Relaxed structures: MgRh3In2

Films of MgRh3In2 with (10-10) faces were cut to different thicknesses. Each has the bulk's composition, and bare surfaces. Indices refer to the conventional cell of the ordered crystal (P-3m1). On the cubic axes of the simpler crystal in which Mg and In aren't told apart, (10-10) is of the type {211}. The in-plane lattice was held at the bulk's, and all atoms relaxed.

MgRh3In2 (P-3m1), relaxed in r2SCAN+D3(BJ)-ATM:
{"group": "P-3m1", "cell": {"a": 4.468, "c": 5.459}, "sites": [["In", "2d", "1/3", "2/3", 0.3223], ["Mg", "1a", 0, 0, 0], ["Rh", "1b", 0, 0, 0.5], ["Rh", "2d", "1/3", "2/3", 0.8279]]}

The (10-10) surface of MgRh3In2 (P-3m1), 3.9 Å film, relaxed in r2SCAN:
6
Lattice="4.4814 0 0 0 5.4743 0 0 0 15.5774" pbc="T T F"
In 0 1.857 6.374
Rh 0 4.525 6.743
Mg 2.241 0 7.789
Rh 2.241 2.737 7.789
Rh 0 0.949 8.834
In 0 3.617 9.203

The (10-10) surface of MgRh3In2 (P-3m1), 3.9 Å film, relaxed in PBEsol:
6
Lattice="4.463 0 0 0 5.4505 0 0 0 15.5774" pbc="T T F"
In 0 1.853 6.364
Rh 0 4.501 6.766
Mg 2.232 0 7.789
Rh 2.232 2.725 7.789
Rh 0 0.949 8.811
In 0 3.598 9.213

The (10-10) surface of MgRh3In2 (P-3m1), 3.9 Å film, relaxed in r2SCAN+D3(BJ)-ATM:
6
Lattice="4.4683 0 0 0 5.459 0 0 0 15.5774" pbc="T T F"
In 0 1.845 6.373
Rh 0 4.509 6.74
Mg 2.234 0 7.789
Rh 2.234 2.729 7.789
Rh 0 0.95 8.838
In 0 3.614 9.204

The (10-10) surface of MgRh3In2 (P-3m1), 7.7 Å film, relaxed in r2SCAN+D3(BJ)-ATM:
12
Lattice="4.4683 0 0 0 5.459 0 0 0 19.4434" pbc="T T F"
In 0 1.815 6.472
Rh 0 4.541 6.667
Mg 2.234 5.442 7.745
Rh 2.234 2.721 7.784
Rh 0 0.922 9.056
In 0 3.683 9.128
In 2.234 1.776 10.315
Rh 2.234 4.537 10.387
Mg 0 0.017 11.699
Rh 0 2.738 11.66
Rh 2.234 0.918 12.776
In 2.234 3.644 12.971

The (10-10) surface of MgRh3In2 (P-3m1), 11.6 Å film, relaxed in r2SCAN:
18
Lattice="4.4814 0 0 0 5.4743 0 0 0 23.3095" pbc="T T F"
In 0 1.814 6.469
Rh 0 4.552 6.651
Mg 2.241 5.455 7.724
Rh 2.241 2.719 7.782
Rh 0 0.927 9.061
In 0 3.689 9.104
In 2.241 1.76 10.349
Rh 2.241 4.536 10.369
Mg 0 0 11.655
Rh 0 2.737 11.655
Rh 2.241 0.938 12.941
In 2.241 3.715 12.961
In 0 1.786 14.205
Rh 0 4.548 14.249
Rh 2.241 2.755 15.527
Mg 2.241 0.019 15.586
Rh 0 0.922 16.659
In 0 3.661 16.84

The (10-10) surface of MgRh3In2 (P-3m1), 11.6 Å film, relaxed in PBEsol:
18
Lattice="4.463 0 0 0 5.4505 0 0 0 23.3095" pbc="T T F"
In 0 1.804 6.485
Rh 0 4.522 6.679
Mg 2.232 5.444 7.728
Rh 2.232 2.723 7.798
Rh 0 0.925 9.069
In 0 3.671 9.12
In 2.232 1.753 10.353
Rh 2.232 4.514 10.374
Mg 0 0 11.655
Rh 0 2.725 11.655
Rh 2.232 0.936 12.936
In 2.232 3.698 12.957
In 0 1.78 14.189
Rh 0 4.526 14.241
Rh 2.232 2.728 15.511
Mg 2.232 0.006 15.582
Rh 0 0.928 16.63
In 0 3.647 16.825

The (10-10) surface of MgRh3In2 (P-3m1), 11.6 Å film, relaxed in r2SCAN+D3(BJ)-ATM:
18
Lattice="4.4683 0 0 0 5.459 0 0 0 23.3095" pbc="T T F"
In 0 1.806 6.475
Rh 0 4.537 6.658
Mg 2.234 5.441 7.736
Rh 2.234 2.713 7.79
Rh 0 0.925 9.067
In 0 3.679 9.11
In 2.234 1.757 10.352
Rh 2.234 4.525 10.373
Mg 0 0 11.655
Rh 0 2.729 11.655
Rh 2.234 0.934 12.937
In 2.234 3.702 12.957
In 0 1.78 14.199
Rh 0 4.534 14.242
Rh 2.234 2.745 15.519
Mg 2.234 0.018 15.574
Rh 0 0.922 16.651
In 0 3.653 16.834

The (10-10) surface of MgRh3In2 (P-3m1), 15.5 Å film, relaxed in r2SCAN:
24
Lattice="4.4814 0 0 0 5.4743 0 0 0 27.1755" pbc="T T F"
In 0 1.827 6.461
Rh 0 4.564 6.64
Mg 2.241 5.464 7.718
Rh 2.241 2.73 7.774
Rh 0 0.936 9.054
In 0 3.697 9.096
In 2.241 1.764 10.339
Rh 2.241 4.542 10.362
Mg 0 0.004 11.649
Rh 0 2.734 11.651
Rh 2.241 0.949 12.938
In 2.241 3.713 12.94
In 0 1.761 14.235
Rh 0 4.525 14.237
Rh 2.241 2.74 15.525
Mg 2.241 5.471 15.527
Rh 0 0.932 16.813
In 0 3.71 16.836
In 2.241 1.778 18.08
Rh 2.241 4.539 18.122
Rh 0 2.744 19.402
Mg 0 0.011 19.458
Rh 2.241 0.91 20.535
In 2.241 3.647 20.715

The (10-10) surface of MgRh3In2 (P-3m1), 15.5 Å film, relaxed in PBEsol:
24
Lattice="4.463 0 0 0 5.4505 0 0 0 27.1755" pbc="T T F"
In 0 1.811 6.484
Rh 0 4.528 6.677
Mg 2.232 5.449 7.727
Rh 2.232 2.729 7.797
Rh 0 0.929 9.07
In 0 3.674 9.121
In 2.232 1.755 10.35
Rh 2.232 4.519 10.373
Mg 0 0.002 11.656
Rh 0 2.72 11.663
Rh 2.232 0.95 12.94
In 2.232 3.7 12.941
In 0 1.751 14.235
Rh 0 4.501 14.236
Rh 2.232 2.731 15.513
Mg 2.232 5.448 15.519
Rh 0 0.932 16.802
In 0 3.695 16.826
In 2.232 1.777 18.055
Rh 2.232 4.521 18.106
Mg 0 0.002 19.448
Rh 0 2.722 19.378
Rh 2.232 0.923 20.498
In 2.232 3.64 20.692

The (10-10) surface of MgRh3In2 (P-3m1), 15.5 Å film, relaxed in r2SCAN+D3(BJ)-ATM:
24
Lattice="4.4683 0 0 0 5.459 0 0 0 27.1755" pbc="T T F"
In 0 1.817 6.473
Rh 0 4.548 6.654
Mg 2.234 5.449 7.735
Rh 2.234 2.723 7.788
Rh 0 0.932 9.066
In 0 3.685 9.108
In 2.234 1.761 10.348
Rh 2.234 4.531 10.371
Mg 0 0.004 11.654
Rh 0 2.727 11.656
Rh 2.234 0.945 12.94
In 2.234 3.702 12.942
In 0 1.757 14.233
Rh 0 4.514 14.236
Rh 2.234 2.732 15.519
Mg 2.234 5.455 15.522
Rh 0 0.928 16.804
In 0 3.698 16.827
In 2.234 1.774 18.068
Rh 2.234 4.527 18.11
Mg 0 0.01 19.441
Rh 0 2.736 19.388
Rh 2.234 0.911 20.522
In 2.234 3.642 20.703
